Relaxed crystal structures

KNiO2 (Pna21), relaxed in r2SCAN+U:
{"group": "Pna2_1", "cell": {"a": 5.47, "b": 8.113, "c": 5.442}, "sites": [["K", "4a", 0.5052, 0.1238, 0.5], ["Ni", "4a", -0.0368, 0.1251, -0.0233], ["O", "4a", 0.0177, -0.0645, 0.151], ["O", "4a", 0.1469, 0.3085, 0.0374]]}

Pr2NiFeO6 (P21/c), relaxed in r2SCAN+U:
{"group": "P2_1/n", "cell": {"a": 5.476, "b": 5.523, "c": 7.747, "beta": 89.98}, "sites": [["Pr", "4e", 0.9909, 0.0411, 0.2496], ["Fe", "2b", 0.5, 0, 0], ["Ni", "2c", 0, 0.5, 0], ["O", "4e", 0.0743, 0.4866, 0.2527], ["O", "4e", 0.7135, 0.2827, 0.0405], ["O", "4e", 0.7192, 0.2873, 0.4601]]}

La6Ni4O13 (Amm2), relaxed in r2SCAN+U:
{"group": "Amm2", "cell": {"a": 5.55, "b": 19.788, "c": 5.646}, "sites": [["La", "2a", 0, 0, 0.5], ["La", "2b", 0.5, 0, -0.0152], ["La", "4d", 0, 0.1788, 0.5124], ["La", "4e", 0.5, 0.1775, 0.993], ["Ni", "4d", 0, 0.0956, 0.0033], ["Ni", "4e", 0.5, 0.1064, 0.5047], ["O", "2a", 0, 0, 0.0866], ["O", "4d", 0, 0.2043, 0.9369], ["O", "4e", 0.5, 0.207, 0.5669], ["O", "8f", 0.2554, 0.1066, 0.256], ["O", "8f", 0.2561, 0.0803, 0.7439]]}

Pr6Ni4O13 (Amm2), relaxed in r2SCAN+U:
{"group": "Amm2", "cell": {"a": 5.495, "b": 19.625, "c": 5.644}, "sites": [["Pr", "2a", 0, 0, 0.5], ["Pr", "2b", 0.5, 0, -0.0221], ["Pr", "4d", 0, 0.1788, 0.5077], ["Pr", "4e", 0.5, 0.1775, 0.9836], ["Ni", "4d", 0, 0.0958, -0.0017], ["Ni", "4e", 0.5, 0.106, 0.497], ["O", "2a", 0, 0, 0.0837], ["O", "4d", 0, 0.2044, 0.9273], ["O", "4e", 0.5, 0.2069, 0.5642], ["O", "8f", 0.2552, 0.1078, 0.2492], ["O", "8f", 0.2555, 0.0801, 0.7372]]}

NiFe2O4 (C2), relaxed in r2SCAN+U:
{"group": "C2", "cell": {"a": 8.423, "b": 8.431, "c": 10.527, "beta": 101.46}, "sites": [["Ni", "2a", 0, 0, 0], ["Ni", "4c", 0.758, 0.2382, 0.0054], ["Ni", "4c", 0.0977, 0.4887, 0.3973], ["Fe", "2a", 0, 0.4639, 0], ["Fe", "4c", 0.3006, 0.4843, 0.2038], ["Fe", "4c", 0.0474, 0.7364, 0.2011], ["Fe", "4c", 0.8527, 0.246, 0.3934], ["Fe", "4c", 0.1991, 0.112, 0.297], ["Fe", "2b", 0, 0.8648, 0.5], ["O", "2a", 0, 0.2401, 0], ["O", "2a", 0, 0.7411, 0], ["O", "4c", 0.7483, -0.0117, 0.0101], ["O", "4c", 0.0394, 0.9794, 0.1968], ["O", "4c", 0.3061, 0.2456, 0.1969], ["O", "4c", 0.7856, 0.2251, 0.2044], ["O", "4c", 0.0611, 0.5031, 0.1948], ["O", "4c", 0.092, 0.2425, 0.4051], ["O", "4c", 0.3537, 0.9802, 0.4023], ["O", "4c", 0.1054, 0.7352, 0.3951], ["O", "4c", 0.8434, -0.0017, 0.397]]}

NiTcO3 (R3c), relaxed in HSE06:
{"group": "R3c", "cell": {"a": 5.064, "c": 13.981}, "sites": [["Ni", "6a", 0, 0, 0.296], ["Tc", "6a", 0, 0, -0.0057], ["O", "18b", 0.0344, 0.3501, 0.0677]]}

NiTc2O5 (Cc), relaxed in r2SCAN+U:
{"group": "Cc", "cell": {"a": 10.116, "b": 5.101, "c": 7.282, "beta": 111.48}, "sites": [["Ni", "4a", 0.872, 0.5053, 0.78], ["Tc", "4a", 0.0044, -0.0007, -0.0014], ["Tc", "4a", 0.1275, 0.5012, 0.2125], ["O", "4a", 0.0059, 0.8142, 0.2507], ["O", "4a", 0.0979, 0.667, 0.9474], ["O", "4a", 0.9281, 0.3403, 0.0554], ["O", "4a", 0.1899, 0.1666, 0.1497], ["O", "4a", 0.8139, 0.8576, 0.8474]]}

NiFe2O4 (Cmc21), relaxed in r2SCAN+U:
{"group": "Cmc2_1", "cell": {"a": 5.894, "b": 10.234, "c": 9.76}, "sites": [["Ni", "8b", 0.2577, 0.9147, 0.25], ["Fe", "4a", 0, 0.176, 0.2517], ["Fe", "4a", 0, 0.3338, 0.5247], ["Fe", "4a", 0, 0.3356, 0.9379], ["Fe", "4a", 0, 0.0022, 0.5311], ["O", "4a", 0, 0.0037, 0.345], ["O", "4a", 0, 0.3304, 0.1328], ["O", "4a", 0, 0.4878, 0.3834], ["O", "8b", 0.7327, 0.7525, 0.3787], ["O", "4a", 0, 0.1634, 0.6224], ["O", "8b", 0.2403, 0.9159, 0.6241]]}

Ni9Fe4O15 (P3), relaxed in r2SCAN+U:
{"group": "P3", "cell": {"a": 5.09, "c": 12.057}, "sites": [["Ni", "1a", 0, 0, 0.983], ["Ni", "1b", "1/3", "2/3", 0.9905], ["Ni", "1c", "2/3", "1/3", 0.0138], ["Ni", "3d", 0.6562, -0.0067, 0.5909], ["Ni", "3d", 0.3358, 0.0032, 0.7928], ["Fe", "1a", 0, 0, 0.1862], ["Fe", "1b", "1/3", "2/3", 0.2147], ["Fe", "1a", 0, 0, 0.4056], ["Fe", "1c", "2/3", "1/3", 0.374], ["O", "3d", 0.309, -0.029, 0.0948], ["O", "3d", 0.6855, -0.0002, 0.2945], ["O", "3d", 0.3415, 1.0302, 0.4916], ["O", "1a", 0, 0, 0.6912], ["O", "1b", "1/3", "2/3", 0.6916], ["O", "1c", "2/3", "1/3", 0.6919], ["O", "3d", 0.6658, 0.0057, 0.893]]}

RbNiO2 (Pna21), relaxed in r2SCAN+U:
{"group": "Pna2_1", "cell": {"a": 5.661, "b": 8.245, "c": 5.558}, "sites": [["Rb", "4a", 0.4855, 0.1225, 0.5], ["Ni", "4a", -0.0177, 0.1246, -0.0076], ["O", "4a", 0.0203, -0.0582, 0.1762], ["O", "4a", 0.1893, 0.2886, 0.0545]]}

RbNiO2 (Pna21), relaxed in r2SCANh:
{"group": "Pna2_1", "cell": {"a": 5.653, "b": 8.214, "c": 5.534}, "sites": [["Rb", "4a", 0.4812, 0.1227, 0.5], ["Ni", "4a", -0.016, 0.1246, -0.0048], ["O", "4a", 0.0224, -0.0578, 0.1793], ["O", "4a", 0.1941, 0.286, 0.0583]]}

NiTcO3 (R3), relaxed in r2SCAN+U:
{"group": "R3", "cell": {"a": 5.091, "c": 27.935}, "sites": [["Ni", "3a", 0, 0, 0.05], ["Ni", "3a", 0, 0, 0.952], ["Ni", "3a", 0, 0, 0.1991], ["Ni", "3a", 0, 0, 0.4481], ["Tc", "3a", 0, 0, 0.2979], ["Tc", "3a", 0, 0, 0.5487], ["Tc", "3a", 0, 0, 0.7023], ["Tc", "3a", 0, 0, 0.7992], ["O", "9b", 0.3185, 0.3217, 0.0007], ["O", "9b", 0.6847, 0.697, 0.2518], ["O", "9b", 0.3004, 0.3144, 0.5019], ["O", "9b", 0.6964, 0.7008, 0.7505]]}

Pr2NiO3F2 (Cccm), relaxed in r2SCAN+U:
{"group": "Cccm", "cell": {"a": 12.856, "b": 5.756, "c": 5.618}, "sites": [["Pr", "8l", 0.1084, 0.716, 0], ["Ni", "4e", 0.25, 0.25, 0], ["O", "8g", 0.2728, 0, 0.25], ["O", "4b", 0, 0.5, 0.25], ["F", "8l", 0.0884, 0.1339, 0]]}
